Relaxed structures: Fm-3m Li2Se(111) on I-42d SiO2(110)

5 cells of Li2Se(111) on 3 of SiO2(110), with [1-21] along [001]; the film is strained by +0.1% and −1.5% in the plane and +0.4% along its normal. The learned potential PET-MAD placed the film on the substrate, for up to three pairs of terminations. DFT then relaxed up to 6 Å on each side of the interface, with the rest of the substrate held and the rest of the film rigid, and the same atoms of each slab alone.

The interface (60 Li, 66 O, 30 Se and 33 Si atoms), relaxed in r2SCAN+rVV10:
189
Lattice="-5.2997 5.0174 0 -4.4754 -10.0349 0 0 0 51.84" pbc="T T F"
O -3.749 -7.956 6.796
O -4.024 -2.938 6.796
O -4.299 2.079 6.796
Si -7.87 -2.54 7.652
Si -2.845 -2.54 7.652
Si -3.119 2.477 7.652
O -7.005 -6.091 7.931
O -7.28 -1.074 7.931
O -2.255 -1.074 7.931
O -7.041 -3.53 8.618
O -2.016 -3.53 8.618
O -2.291 1.488 8.618
Si -7.246 -5.047 9.141
Si -7.521 -0.03 9.141
Si -2.496 -0.03 9.141
O -8.75 -5.293 9.673
O -3.725 -5.293 9.673
O -4 -0.275 9.673
O -6.236 -5.298 10.369
O -6.51 -0.281 10.369
O -1.485 -0.281 10.369
Si -9.764 -5.018 10.895
Si -4.739 -5.018 10.895
Si -5.013 0 10.895
O -4.287 -8.507 11.383
O -4.562 -3.489 11.383
O -4.837 1.528 11.383
O -4.425 -6.001 12.134
O -4.7 -0.984 12.134
O -4.975 4.034 12.134
Si -4.613 -7.526 12.625
Si -4.888 -2.509 12.625
Si -5.162 2.509 12.625
O -6.125 -7.797 13.116
O -6.4 -2.779 13.116
O -1.375 -2.779 13.116
O -3.613 -7.797 13.861
O -3.888 -2.779 13.861
O -4.162 2.238 13.861
Si -7.4 -2.509 14.352
Si -2.375 -2.509 14.352
Si -2.65 2.509 14.352
O -6.938 -6.001 14.843
O -7.213 -0.984 14.843
O -2.188 -0.984 14.843
O -7.075 -3.492 15.589
O -2.05 -3.492 15.589
O -2.325 1.525 15.589
Si -7.263 -5.017 16.079
Si -2.238 -5.017 16.079
Si -2.513 0 16.079
O -8.775 -5.288 16.57
O -3.75 -5.288 16.57
O -4.025 -0.271 16.57
O -6.263 -5.288 17.316
O -6.537 -0.271 17.316
O -1.512 -0.271 17.316
Si -4.75 -5.017 17.807
Si -5.025 0 17.807
Si 0 0 17.807
O -4.288 -8.51 18.298
O -4.563 -3.492 18.298
O -4.837 1.525 18.298
O -4.425 -6.001 19.043
O -4.7 -0.984 19.043
O -4.975 4.034 19.043
Si -4.613 -7.526 19.534
Si -4.888 -2.509 19.534
Si -5.162 2.509 19.534
O -6.137 -7.764 20.02
O -1.371 -2.885 19.97
O -6.391 -2.703 20.087
O -3.632 -7.89 20.746
O -3.831 -2.704 20.769
O -4.185 2.228 20.773
Si -7.465 -2.507 21.285
Si -2.286 -2.539 21.251
Si -2.673 2.472 21.26
O -1.77 -1.06 21.713
O -7.006 -6.053 21.809
O -7.517 -0.992 21.827
O -2.387 1.417 22.434
O -7.079 -3.513 22.474
O -1.998 -3.525 22.508
Si -2.295 -0.11 22.921
Si -7.221 -5.016 23.014
Si -7.424 -0.003 23.098
O -3.733 -0.775 23.223
O -8.585 -5.326 23.829
O -6.186 -0.491 24.005
O -6.051 -5.211 24.115
O -3.411 -5.046 24.1
O -4.188 -7.833 24.272
O -1.351 -0.055 24.261
Si -4.762 -1.181 24.405
O -4.87 -2.837 24.511
Si -4.362 -9.341 24.619
Si -4.771 -4.444 24.752
Li -3.215 -6.853 25.509
Li -7.297 -6.133 25.801
O -4.237 -0.629 25.781
Li -2.368 -0.246 25.996
Li -5.593 0.75 26.331
Li -4.512 -2.432 26.642
Se -4.998 -5.085 26.906
Se -9.242 -4.553 26.869
Se -2.103 -2.453 27.235
Se -3.295 1.891 27.215
Se -6.685 -1.428 27.35
Li -5.484 -7.743 27.868
Li -7.007 -3.705 27.918
Li -3.952 -0.485 27.949
Li -5.202 3.252 27.979
Li -2.732 -4.619 28.098
Li -2.22 -2.293 29.721
Li -3.403 1.75 29.709
Li -6.328 -1.329 29.758
Li -5.044 -5.297 29.916
Li -9.166 -4.366 29.876
Se -5.551 -7.656 30.551
Se -6.848 -3.707 30.581
Se -3.99 -0.622 30.603
Se -5.198 3.377 30.633
Se -2.778 -4.646 30.673
Li -3.292 -7.002 31.485
Li -7.367 -5.998 31.485
Li -4.517 -2.988 31.485
Li -1.667 0.022 31.485
Li -5.742 1.026 31.485
Li -5.603 -7.668 33.207
Li -2.753 -4.658 33.207
Li -6.828 -3.654 33.207
Li -3.978 -0.644 33.207
Li -5.203 3.37 33.207
Se -3.293 -7 34.072
Se -7.368 -5.997 34.072
Se -4.518 -2.986 34.072
Se -1.668 0.024 34.072
Se -5.743 1.027 34.072
Li -5.059 -5.329 34.937
Li -9.134 -4.326 34.937
Li -2.209 -2.319 34.937
Li -6.284 -1.315 34.937
Li -3.434 1.695 34.937
Li -3.295 -6.999 36.659
Li -7.37 -5.996 36.659
Li -4.52 -2.985 36.659
Li -1.669 0.025 36.659
Li -5.745 1.028 36.659
Se -5.06 -5.328 37.524
Se -9.135 -4.324 37.524
Se -2.21 -2.317 37.524
Se -6.285 -1.314 37.524
Se -3.435 1.696 37.524
Li -5.601 -7.671 38.389
Li -2.751 -4.66 38.389
Li -6.826 -3.657 38.389
Li -3.976 -0.646 38.389
Li -5.2 3.367 38.389
Li -5.061 -5.327 40.111
Li -9.136 -4.324 40.111
Li -2.211 -2.316 40.111
Li -6.286 -1.313 40.111
Li -3.436 1.697 40.111
Se -5.602 -7.673 40.956
Se -2.752 -4.662 40.956
Se -6.827 -3.659 40.956
Se -3.977 -0.648 40.956
Se -5.202 3.366 40.956
Li -3.291 -7.008 41.832
Li -7.366 -6.005 41.832
Li -4.516 -2.994 41.832
Li -1.666 0.016 41.832
Li -5.74 1.02 41.832
Li -5.599 -7.668 43.523
Li -2.749 -4.658 43.523
Li -6.824 -3.654 43.523
Li -3.974 -0.644 43.523
Li -5.199 3.37 43.523
Se -3.294 -7.003 44.427
Se -7.369 -6 44.427
Se -4.519 -2.99 44.427
Se -1.669 0.021 44.427
Se -5.744 1.025 44.427
Li -5.057 -5.335 45.114
Li -9.132 -4.331 45.114
Li -2.207 -2.324 45.114
Li -6.282 -1.321 45.114
Li -3.432 1.69 45.114

The strained slab of Fm-3m Li2Se(111) alone (60 Li and 30 Se atoms), relaxed in r2SCAN+rVV10:
90
Lattice="-5.2997 5.0174 0 -4.4754 -10.0349 0 0 0 32" pbc="T T F"
Li -3.306 -6.995 6.691
Li -7.378 -5.991 6.695
Li -4.53 -2.981 6.69
Li -1.678 0.03 6.689
Li -5.752 1.033 6.693
Se -5.066 -5.327 7.373
Se -9.141 -4.325 7.376
Se -2.215 -2.318 7.373
Se -6.292 -1.314 7.374
Se -3.44 1.697 7.375
Li -5.607 -7.673 8.278
Li -2.756 -4.661 8.273
Li -6.833 -3.655 8.274
Li -3.982 -0.647 8.273
Li -5.205 3.369 8.274
Li -5.073 -5.324 9.957
Li -9.146 -4.323 9.963
Li -2.224 -2.313 9.959
Li -6.298 -1.311 9.963
Li -3.447 1.7 9.962
Se -5.612 -7.669 10.839
Se -2.761 -4.659 10.838
Se -6.836 -3.656 10.838
Se -3.986 -0.646 10.838
Se -5.211 3.369 10.839
Li -3.3 -7.004 11.683
Li -7.375 -6.001 11.683
Li -4.525 -2.99 11.683
Li -1.675 0.02 11.683
Li -5.75 1.024 11.683
Li -5.611 -7.671 13.405
Li -2.761 -4.66 13.405
Li -6.836 -3.657 13.405
Li -3.985 -0.646 13.405
Li -5.21 3.368 13.405
Se -3.301 -7.003 14.27
Se -7.376 -5.999 14.27
Se -4.526 -2.989 14.27
Se -1.675 0.022 14.27
Se -5.75 1.025 14.27
Li -5.066 -5.332 15.135
Li -9.141 -4.328 15.135
Li -2.216 -2.321 15.135
Li -6.291 -1.318 15.135
Li -3.441 1.693 15.135
Li -3.302 -7.002 16.857
Li -7.377 -5.998 16.857
Li -4.527 -2.988 16.857
Li -1.677 0.023 16.857
Li -5.752 1.026 16.857
Se -5.067 -5.33 17.722
Se -9.142 -4.327 17.722
Se -2.217 -2.32 17.722
Se -6.292 -1.316 17.722
Se -3.442 1.694 17.722
Li -5.608 -7.673 18.587
Li -2.758 -4.663 18.587
Li -6.833 -3.659 18.587
Li -3.983 -0.649 18.587
Li -5.208 3.365 18.587
Li -5.069 -5.329 20.309
Li -9.144 -4.326 20.309
Li -2.219 -2.319 20.309
Li -6.294 -1.315 20.309
Li -3.444 1.695 20.309
Se -5.61 -7.675 21.154
Se -2.76 -4.665 21.154
Se -6.835 -3.661 21.154
Se -3.985 -0.651 21.154
Se -5.209 3.363 21.154
Li -3.298 -7.01 22.03
Li -7.373 -6.007 22.03
Li -4.523 -2.996 22.03
Li -1.673 0.014 22.03
Li -5.748 1.018 22.03
Li -5.607 -7.67 23.721
Li -2.757 -4.66 23.721
Li -6.832 -3.656 23.721
Li -3.982 -0.646 23.721
Li -5.206 3.368 23.721
Se -3.302 -7.006 24.625
Se -7.376 -6.002 24.625
Se -4.526 -2.992 24.625
Se -1.676 0.019 24.625
Se -5.751 1.022 24.625
Li -5.064 -5.337 25.311
Li -9.139 -4.334 25.311
Li -2.214 -2.327 25.311
Li -6.289 -1.323 25.311
Li -3.439 1.687 25.311
